Relaxed point defects in YSc3O6 (Ia-3)

Each is one defect in a periodic cell, named by the atoms that it adds and removes. Nearby atoms may have rearranged, and its site needn't be the most stable one. Unless it was free, the lattice is the bulk crystal's, which may come from another functional.

One interstitial O atom (O49Sc24Y8), relaxed in r2SCAN with the lattice free:
81
Lattice="-10.0344 0.0186 0.0147 0.0186 -10.0787 0.0236 -0.0147 -0.0236 10.0586" pbc="T T T"
Sc -2.473 -7.858 0.026
Y -5.011 -5.012 0.025
Sc -2.475 -2.813 0.013
Sc -7.523 -2.201 0.035
Y -4.881 -0.119 0.034
Y -9.903 -9.986 0.109
O -6.226 -8.558 0.66
O -8.534 -3.699 1.045
O -1.474 -1.294 1.024
O -3.516 -6.345 1.057
O -7.521 -8.713 1.311
O -4.003 -3.494 1.336
O -0.991 -8.566 1.368
O -9.075 -6.423 1.369
O -6.074 -1.423 1.396
O -3.652 -9.029 1.54
O -6.344 -6.041 1.521
O -1.344 -3.995 1.496
O -8.754 -1.11 1.58
Sc -4.96 -7.516 2.233
Sc -0.028 -2.535 2.246
Sc -7.843 -5.024 2.532
Sc -2.801 -5.028 2.54
Sc -2.166 -10.074 2.55
Sc -7.321 -0.133 2.684
Sc -10.007 -7.525 2.87
Sc -5.013 -2.526 2.863
O -3.689 -1.035 3.535
O -8.736 -9.079 3.648
O -1.319 -6.061 3.56
O -6.344 -4.003 3.575
O -6.026 -8.633 3.654
O -3.985 -6.527 3.729
O -9.016 -3.543 3.743
O -1.038 -1.495 3.731
O -1.487 -8.742 4.035
O -8.544 -6.373 4.029
O -3.536 -3.714 4.016
O -6.479 -1.367 4.111
Y -4.964 -10.054 5.047
Sc -7.519 -7.875 5.044
Y -0.026 -10.071 5.104
Sc -2.498 -7.249 5.059
Y -5.026 -5.051 5.051
Y -10.026 -5.033 5.075
Sc -7.538 -2.84 5.087
Sc -2.513 -2.226 5.052
O -3.492 -8.747 6.107
O -6.507 -6.374 6.066
O -1.491 -3.722 6.071
O -8.562 -1.314 6.094
O -9.002 -8.55 6.366
O -1.03 -6.536 6.369
O -6.043 -3.572 6.388
O -4.003 -1.495 6.351
O -6.316 -9.041 6.525
O -3.701 -6.08 6.541
O -8.714 -3.987 6.56
O -1.336 -1.054 6.553
Sc -5.014 -7.563 7.292
Sc -10.031 -2.494 7.283
Sc -7.789 -10.061 7.582
Sc -2.782 -10.078 7.583
Sc -7.205 -5.032 7.562
Sc -2.214 -5.047 7.557
Sc -5.015 -2.533 7.847
Sc -0.002 -7.579 7.857
O -1.296 -9.069 8.631
O -8.733 -6.031 8.588
O -3.701 -4.024 8.583
O -6.31 -1.034 8.596
O -6.043 -6.47 8.715
O -1.033 -3.543 8.74
O -3.983 -8.624 8.784
O -8.994 -1.461 8.784
O -8.56 -8.695 8.95
O -1.507 -6.379 9.039
O -3.486 -1.374 8.996
O -6.507 -3.697 9.06
Sc -7.607 -7.152 10.031
Y -0.029 -5.029 10.065
